Relaxed point defects in SrIn2As2 (P63/mmc)

Each is one defect in a periodic cell, named by the atoms that it adds and removes. Nearby atoms may have rearranged, and its site needn't be the most stable one. Unless it was free, the lattice is the bulk crystal's, which may come from another functional.

As in place of one Sr atom (As29In28Sr13, charge -2, atomic moments summing to 0.5 μB), loosely relaxed in r2SCAN:
70
Lattice="-8.5015 7.3625 0 -10.6268 -3.6812 0 -2.1254 3.6812 18.2193" pbc="T T T"
Sr -8.527 -0.068 0.012
Sr -12.728 -0.047 0.015
Sr -4.159 -0.008 0.031
Sr -14.961 3.666 0.031
Sr -6.447 3.729 0.008
As -10.638 -1.252 1.979
As -6.376 -1.226 1.994
As -8.507 2.411 2.014
As -12.726 2.461 1.981
As -4.258 2.473 1.99
As -16.955 2.443 2.079
As -10.651 6.13 2.053
In -10.643 1.157 3.146
In -6.379 1.224 3.148
In -2.132 1.23 3.128
In -17.036 4.909 3.132
In -8.507 4.897 3.11
In -14.839 1.248 3.189
In -12.761 4.906 3.175
In -10.641 1.263 5.937
In -6.379 1.252 5.949
In -2.145 1.256 5.928
In -17.013 4.944 5.93
In -8.512 4.931 5.915
In -14.851 1.231 5.977
In -12.783 4.916 5.965
As -10.638 -1.203 7.132
As -8.498 2.48 7.126
As -14.884 6.169 7.144
As -10.633 6.16 7.124
As -6.371 6.159 7.115
As -12.737 2.472 7.173
As -4.251 2.461 7.163
Sr -12.751 0.021 9.122
Sr -8.519 0.033 9.079
Sr -14.872 3.711 9.082
Sr -10.617 3.718 9.096
Sr -6.381 3.714 9.09
Sr -12.746 7.379 9.116
Sr -8.502 7.388 9.084
As -6.398 1.238 11.038
As -16.982 4.937 11.033
As -14.888 1.282 11.054
As -10.621 1.283 11.06
As -12.75 4.929 11.098
As -8.502 4.941 11.067
As -10.623 8.617 11.111
In -4.29 2.503 12.206
In -19.074 6.186 12.211
In -12.743 2.471 12.286
In -8.473 2.492 12.271
In -14.872 6.163 12.262
In -10.611 6.152 12.278
In -6.387 6.185 12.26
In -4.375 2.562 14.981
In -19.011 6.231 14.986
In -12.75 2.394 15.096
In -8.532 2.445 15.072
In -14.87 6.139 15.074
In -10.599 6.06 15.079
In -6.346 6.129 15.057
As -10.642 8.694 15.83
As -10.619 1.227 16.233
As -17.005 4.916 16.232
As -12.756 4.888 16.225
As -4.279 4.921 16.223
As -14.887 8.592 16.234
As -8.479 4.905 16.257
As -10.619 9.686 18.078
Sr -12.68 7.407 18.209

As in place of one In atom (As29In27Sr14, charge -2), loosely relaxed in r2SCAN:
70
Lattice="-8.5015 7.3625 0 -10.6268 -3.6812 0 -2.1254 3.6812 18.2193" pbc="T T T"
As -10.626 -1.226 1.966
As -6.366 -1.229 1.983
As -12.756 2.449 1.981
As -17.001 2.457 1.981
As -8.498 2.463 1.981
As -4.249 2.459 1.961
As -10.627 6.148 1.976
In -6.377 1.233 3.149
In -14.89 1.225 3.157
In -10.633 1.222 3.15
In -2.137 1.24 3.151
In -17.013 4.913 3.155
In -12.75 4.907 3.161
In -8.512 4.918 3.152
In -10.625 1.216 5.947
In -6.362 1.23 5.949
In -14.885 1.225 5.959
In -2.127 1.244 5.951
In -17.009 4.903 5.959
In -12.735 4.91 5.962
In -8.504 4.916 5.951
As -10.624 -1.232 7.127
As -12.73 2.437 7.111
As -8.491 2.449 7.102
As -4.237 2.457 7.136
As -14.864 6.129 7.106
As -6.376 6.133 7.127
As -10.606 6.167 7.128
Sr -8.493 -0.045 9.146
Sr -14.825 3.638 9.14
Sr -10.613 3.747 9.1
Sr -6.39 3.657 9.131
Sr -12.729 -0.011 9.185
Sr -12.794 7.33 9.162
Sr -8.454 7.4 9.227
As -10.546 1.363 10.974
As -16.896 4.899 10.996
As -14.906 1.172 11.085
As -6.41 1.224 11.106
As -12.732 4.842 11.128
As -8.457 4.923 11.127
As -10.708 8.511 11.087
In -14.881 6.082 12.203
In -6.325 6.239 12.212
In -12.708 2.238 12.271
In -4.235 2.42 12.253
In -8.48 2.451 12.259
In -10.629 6.07 12.251
As -11.415 -0.751 12.357
In -19.173 6.156 14.934
In -4.207 2.436 15.044
In -14.872 6.13 15.013
In -6.348 6.159 15.018
In -12.714 2.444 15.054
In -8.511 2.449 15.06
In -10.619 6.15 15.052
As -17.011 4.923 16.219
As -12.751 4.91 16.231
As -8.486 4.92 16.22
As -4.244 4.899 16.221
As -14.88 8.589 16.223
As -10.622 1.247 16.292
As -10.643 8.568 16.292
Sr -12.747 -0.005 18.183
Sr -14.876 3.677 18.17
Sr -10.618 3.704 18.203
Sr -6.373 3.68 18.177
Sr -17.007 7.358 18.183
Sr -12.773 7.355 18.206
Sr -8.496 7.373 18.181

As in place of one In atom (As29In27Sr14, charge -4), loosely relaxed in r2SCAN:
70
Lattice="-8.5015 7.3625 0 -10.6268 -3.6812 0 -2.1254 3.6812 18.2193" pbc="T T T"
As -10.603 -1.239 1.969
As -6.353 -1.243 1.984
As -16.988 2.434 1.975
As -12.733 2.464 1.988
As -8.474 2.458 1.962
As -4.249 2.459 1.976
As -10.598 6.141 1.986
In -10.606 1.228 3.148
In -17 4.889 3.146
In -14.869 1.232 3.171
In -6.375 1.224 3.159
In -2.126 1.239 3.158
In -12.733 4.912 3.184
In -8.491 4.903 3.168
In -17.048 4.89 5.944
In -10.624 1.239 5.953
In -6.404 1.226 5.965
In -14.924 1.279 5.986
In -2.142 1.276 5.962
In -12.756 4.94 5.995
In -8.528 4.912 5.98
As -10.626 -1.216 7.097
As -8.507 2.446 7.141
As -12.734 2.458 7.121
As -4.277 2.484 7.121
As -14.949 6.118 7.116
As -10.611 6.211 7.137
As -6.429 6.159 7.174
Sr -10.583 3.815 9.119
Sr -12.919 7.318 9.085
Sr -12.769 -0.007 9.151
Sr -14.842 3.62 9.154
Sr -6.408 3.677 9.182
Sr -8.687 -0.062 9.339
Sr -8.523 7.586 9.414
As -14.885 1.151 11.133
As -6.478 1.243 11.139
As -10.561 1.55 11.066
As -12.742 4.845 11.123
As -16.762 4.895 11.118
As -10.976 8.322 11.05
As -8.382 5.04 11.151
As -11.347 -1.035 11.477
In -12.737 2.379 12.256
In -4.323 2.385 12.276
In -8.509 2.586 12.286
In -10.64 6.007 12.286
In -14.795 6.138 12.278
In -6.245 6.238 12.288
In -19.077 6.07 14.44
In -12.693 2.408 15.065
In -8.5 2.448 15.08
In -4.213 2.411 15.076
In -14.85 6.104 15.086
In -10.597 6.121 15.084
In -6.298 6.171 15.089
As -10.601 1.188 16.234
As -10.603 8.576 16.229
As -16.939 4.903 16.296
As -12.723 4.873 16.269
As -8.447 4.917 16.27
As -4.219 4.87 16.27
As -14.872 8.586 16.269
Sr -21.203 7.326 18.143
Sr -8.474 7.391 18.131
Sr -14.841 3.657 18.208
Sr -10.592 3.665 18.174
Sr -6.352 3.669 18.208
Sr -17.006 7.333 18.16
Sr -12.736 7.349 18.178

As in place of one In atom (As29In27Sr14, charge -1, atomic moments summing to 0.5 μB), loosely relaxed in r2SCAN:
70
Lattice="-8.5015 7.3625 0 -10.6268 -3.6812 0 -2.1254 3.6812 18.2193" pbc="T T T"
As -10.622 -1.227 1.963
As -6.364 -1.228 1.978
As -16.996 2.452 1.976
As -12.75 2.452 1.968
As -8.495 2.459 1.97
As -4.243 2.456 1.963
As -10.618 6.139 1.971
In -10.631 1.225 3.141
In -6.379 1.234 3.145
In -2.129 1.23 3.147
In -14.88 1.226 3.151
In -17.008 4.911 3.15
In -12.748 4.906 3.156
In -8.507 4.911 3.154
In -14.872 1.225 5.95
In -10.625 1.208 5.938
In -6.373 1.222 5.945
In -2.123 1.215 5.95
In -17 4.898 5.951
In -12.734 4.904 5.96
In -8.502 4.9 5.956
As -10.62 -1.243 7.115
As -12.724 2.436 7.115
As -8.499 2.434 7.117
As -4.237 2.451 7.116
As -14.858 6.131 7.109
As -10.606 6.135 7.146
As -6.366 6.125 7.115
Sr -8.497 -0.062 9.137
Sr -12.733 -0.016 9.132
Sr -14.845 3.662 9.128
Sr -10.619 3.681 9.136
Sr -6.384 3.664 9.109
Sr -12.766 7.366 9.131
Sr -8.443 7.377 9.179
As -16.955 4.905 11.023
As -14.891 1.195 11.07
As -10.599 1.208 11.144
As -6.406 1.222 11.09
As -12.717 4.918 11.083
As -8.48 4.898 11.107
As -10.624 8.565 11.124
In -12.761 2.429 12.244
In -4.255 2.444 12.247
In -14.907 6.086 12.201
In -6.342 6.219 12.199
In -8.467 2.442 12.281
In -10.598 6.1 12.269
As -11.666 -0.627 12.569
In -4.22 2.443 15.038
In -12.731 2.45 15.037
In -19.107 6.135 14.986
In -14.841 6.137 15.005
In -6.348 6.125 15
In -8.482 2.452 15.071
In -10.608 6.129 15.061
As -10.62 1.234 16.24
As -16.998 4.914 16.174
As -12.744 4.908 16.231
As -8.477 4.912 16.226
As -4.241 4.9 16.213
As -14.867 8.578 16.228
As -10.619 8.58 16.236
Sr -12.742 -0.004 18.186
Sr -14.872 3.678 18.177
Sr -10.613 3.69 18.199
Sr -6.364 3.675 18.19
Sr -17 7.361 18.189
Sr -12.752 7.359 18.199
Sr -8.491 7.365 18.189

As in place of one In atom (As65In63Sr32, charge +2), relaxed in r2SCAN:
160
Lattice="17.0029 0 0 8.5015 14.7249 0 0 0 18.2193" pbc="T T T"
Sr 8.503 -0.001 0.028
Sr 2.135 3.684 0.036
Sr 6.39 3.681 0.027
Sr 10.617 3.684 0.027
Sr 14.871 3.685 0.034
Sr 4.26 7.368 0.028
Sr 8.502 7.361 0.019
Sr 12.744 7.371 0.029
Sr 17.003 7.37 0.017
Sr 6.372 11.031 0.027
Sr 10.629 11.033 0.028
Sr 14.877 11.046 0.029
Sr 19.128 11.044 0.029
Sr 8.503 14.715 0.034
Sr 12.758 14.721 0.017
Sr 21.249 14.722 0.017
As 4.252 2.451 1.996
As 8.506 2.451 2.011
As 12.759 2.453 1.996
As 17.006 2.455 1.996
As 6.38 6.135 2.005
As 10.629 6.138 2.004
As 14.885 6.138 1.996
As 19.126 6.136 1.995
As 8.503 9.818 2.005
As 12.757 9.822 2.012
As 17.004 9.815 2.009
As 21.252 9.818 2.012
As 10.631 13.503 1.996
As 14.877 13.503 2.007
As 19.137 13.502 2.008
As 23.381 13.502 1.996
In 2.127 1.227 3.167
In 6.377 1.228 3.176
In 10.632 1.228 3.175
In 14.879 1.227 3.166
In 4.252 4.907 3.166
In 8.504 4.909 3.175
In 12.753 4.909 3.167
In 17.003 4.909 3.165
In 6.377 8.588 3.173
In 10.627 8.59 3.174
In 14.878 8.589 3.174
In 19.126 8.587 3.173
In 8.504 12.273 3.168
In 12.752 12.275 3.176
In 17.004 12.275 3.17
In 21.257 12.273 3.174
In 2.129 1.229 5.958
In 6.384 1.23 5.969
In 10.625 1.229 5.969
In 14.875 1.227 5.957
In 4.252 4.91 5.963
In 8.505 4.908 5.964
In 12.752 4.91 5.963
In 17.002 4.913 5.956
In 6.376 8.587 5.961
In 10.627 8.591 5.963
In 14.874 8.595 5.968
In 19.13 8.594 5.967
In 8.502 12.27 5.964
In 12.754 12.271 5.969
In 17.004 12.271 5.969
In 21.253 12.267 5.967
As 4.253 2.454 7.142
As 8.507 2.457 7.145
As 12.758 2.454 7.141
As 17.004 2.459 7.136
As 6.376 6.134 7.135
As 10.632 6.138 7.137
As 14.883 6.139 7.141
As 19.124 6.139 7.14
As 8.502 9.821 7.134
As 12.754 9.821 7.142
As 17.004 9.818 7.143
As 21.255 9.818 7.139
As 10.63 13.507 7.142
As 14.88 13.502 7.144
As 19.131 13.5 7.143
As 23.377 13.504 7.14
Sr 8.502 0.005 9.132
Sr 2.134 3.683 9.088
Sr 6.384 3.678 9.111
Sr 10.626 3.681 9.113
Sr 14.873 3.683 9.091
Sr 4.255 7.364 9.108
Sr 8.502 7.36 9.109
Sr 12.748 7.366 9.109
Sr 17 7.373 9.104
Sr 6.373 11.038 9.107
Sr 10.626 11.038 9.108
Sr 14.872 11.036 9.131
Sr 19.132 11.032 9.131
Sr 8.499 14.717 9.088
Sr 12.768 14.713 9.106
Sr 21.238 14.713 9.102
As 6.346 1.224 11.108
As 10.652 1.222 11.108
As 4.255 4.905 11.093
As 8.502 4.903 11.1
As 12.753 4.906 11.097
As 6.374 8.586 11.097
As 10.624 8.585 11.097
As 14.889 8.561 11.109
As 19.113 8.556 11.11
As 8.498 12.263 11.09
As 12.736 12.29 11.105
As 17.002 12.265 11.108
As 21.266 12.288 11.107
As 2.027 1.283 11.213
As 14.964 1.273 11.213
As 17.009 4.785 11.233
As 17.004 2.447 12.206
In 4.269 2.5 12.311
In 8.502 2.456 12.276
In 12.733 2.498 12.311
In 6.388 6.138 12.273
In 10.62 6.139 12.274
In 14.822 6.132 12.318
In 19.193 6.126 12.318
In 8.5 9.804 12.273
In 12.741 9.813 12.278
In 17.004 9.811 12.286
In 21.259 9.811 12.276
In 10.588 13.452 12.309
In 14.875 13.496 12.285
In 19.131 13.496 12.286
In 23.41 13.452 12.311
In 4.276 2.468 15.094
In 8.502 2.453 15.075
In 12.725 2.47 15.093
In 17.002 2.452 15.095
In 6.38 6.135 15.071
In 10.622 6.137 15.071
In 19.158 6.15 15.1
In 14.85 6.152 15.099
In 8.499 9.809 15.071
In 12.749 9.814 15.077
In 17.003 9.818 15.079
In 21.253 9.813 15.076
In 10.623 13.465 15.093
In 14.879 13.494 15.077
In 19.125 13.496 15.079
In 23.38 13.464 15.094
As 2.108 1.233 16.18
As 14.891 1.233 16.179
As 8.501 4.905 16.242
As 17.003 4.886 16.179
As 6.372 8.585 16.243
As 10.624 8.587 16.244
As 6.378 1.221 16.253
As 10.623 1.224 16.254
As 4.258 4.908 16.266
As 12.743 4.912 16.264
As 14.875 8.595 16.257
As 19.126 8.592 16.257
As 8.498 12.258 16.265
As 12.751 12.267 16.251
As 17.001 12.269 16.254
As 21.248 12.266 16.253

One Sr vacancy (As64In64Sr31, charge -2), relaxed in r2SCAN:
159
Lattice="17.0029 0 0 8.5015 14.7249 0 0 0 18.2193" pbc="T T T"
Sr 4.17 0.001 0.001
Sr 8.502 0.001 0
Sr 12.833 0.001 0
Sr 2.085 3.61 0
Sr 14.918 3.61 0
Sr 17.004 7.347 0.003
Sr 4.251 7.363 0
Sr 12.752 7.363 0
Sr 6.417 11.116 0.001
Sr 10.586 11.115 0
Sr 14.865 11.051 0.003
Sr 19.141 11.052 0.003
As 17.004 2.443 1.98
As 4.248 2.453 1.992
As 8.505 2.456 1.985
As 12.76 2.454 1.992
As 6.378 6.138 1.985
As 10.63 6.139 1.985
As 14.886 6.129 1.982
As 19.126 6.129 1.981
As 8.504 9.825 1.993
As 12.751 9.828 1.982
As 17.006 9.818 1.98
As 21.26 9.829 1.982
As 10.616 13.507 1.979
As 14.871 13.499 1.981
As 19.141 13.499 1.981
As 23.392 13.507 1.981
In 2.087 1.207 3.132
In 14.914 1.208 3.133
In 14.871 8.586 3.144
In 19.137 8.586 3.144
In 8.501 12.316 3.133
In 17.004 12.281 3.144
In 6.369 1.22 3.151
In 10.635 1.221 3.15
In 17.004 4.85 3.153
In 4.241 4.906 3.151
In 8.502 4.91 3.154
In 12.763 4.907 3.151
In 6.374 8.602 3.151
In 10.631 8.603 3.151
In 12.699 12.304 3.152
In 21.308 12.304 3.153
In 2.122 1.227 5.932
In 14.88 1.228 5.933
In 17.003 4.913 5.943
In 14.874 8.589 5.945
In 19.133 8.589 5.945
In 8.501 12.276 5.932
In 12.755 12.272 5.943
In 17.004 12.278 5.945
In 21.25 12.27 5.943
In 6.373 1.227 5.951
In 10.63 1.227 5.951
In 4.247 4.909 5.951
In 8.502 4.911 5.952
In 12.756 4.909 5.951
In 6.375 8.595 5.951
In 10.627 8.596 5.951
As 4.253 2.458 7.129
As 8.503 2.459 7.127
As 12.753 2.458 7.129
As 17.005 2.459 7.135
As 6.379 6.139 7.127
As 10.628 6.139 7.127
As 14.879 6.141 7.135
As 19.131 6.141 7.135
As 8.503 9.819 7.129
As 12.755 9.819 7.134
As 17.005 9.821 7.122
As 21.254 9.818 7.135
As 10.629 13.501 7.134
As 14.882 13.502 7.135
As 19.128 13.502 7.135
As 23.379 13.502 7.134
Sr 0 0 9.11
Sr 4.243 0 9.109
Sr 8.502 0 9.11
Sr 12.76 0.001 9.11
Sr 2.122 3.674 9.11
Sr 6.374 3.68 9.112
Sr 10.628 3.681 9.112
Sr 14.882 3.675 9.11
Sr 4.251 7.363 9.11
Sr 8.501 7.365 9.112
Sr 12.752 7.363 9.11
Sr 17.003 7.361 9.108
Sr 14.877 11.045 9.108
Sr 19.13 11.045 9.108
Sr 6.38 11.052 9.11
Sr 10.623 11.051 9.109
As 2.125 1.224 11.086
As 6.376 1.223 11.085
As 10.623 1.224 11.085
As 14.875 1.224 11.085
As 4.25 4.907 11.085
As 8.499 4.905 11.098
As 12.749 4.907 11.085
As 17.002 4.906 11.091
As 6.374 8.585 11.085
As 10.626 8.585 11.085
As 14.877 8.587 11.093
As 19.126 8.587 11.093
As 8.5 12.267 11.085
As 12.752 12.267 11.09
As 17.001 12.266 11.093
As 21.251 12.267 11.091
In 8.501 2.447 12.274
In 17.003 2.449 12.287
In 4.254 2.455 12.276
In 12.749 2.454 12.276
In 6.372 6.137 12.275
In 10.63 6.136 12.274
In 14.877 6.13 12.269
In 19.129 6.13 12.269
In 8.501 9.813 12.276
In 12.749 9.817 12.268
In 17.003 9.815 12.268
In 21.257 9.817 12.268
In 10.624 13.498 12.287
In 14.875 13.499 12.269
In 19.131 13.499 12.268
In 23.382 13.499 12.287
In 4.197 2.422 15.067
In 8.501 2.445 15.076
In 12.806 2.422 15.067
In 17.004 2.409 15.087
In 6.368 6.14 15.076
In 10.633 6.139 15.075
In 14.874 6.123 15.069
In 19.131 6.124 15.069
In 12.741 9.818 15.069
In 17.002 9.816 15.066
In 21.264 9.819 15.069
In 8.501 9.876 15.067
In 10.59 13.518 15.087
In 14.869 13.505 15.069
In 19.135 13.505 15.069
In 23.418 13.519 15.087
As 2.112 1.219 16.239
As 6.364 1.227 16.239
As 10.634 1.227 16.238
As 14.888 1.219 16.24
As 4.244 4.897 16.238
As 8.499 4.907 16.24
As 12.753 4.898 16.237
As 17 4.9 16.227
As 6.379 8.597 16.239
As 10.618 8.597 16.237
As 14.874 8.587 16.235
As 19.126 8.588 16.235
As 8.5 12.283 16.24
As 12.745 12.272 16.228
As 17 12.27 16.235
As 21.257 12.273 16.228
Sr 6.363 3.674 18.217
Sr 10.64 3.675 18.216
Sr 8.501 7.379 18.217
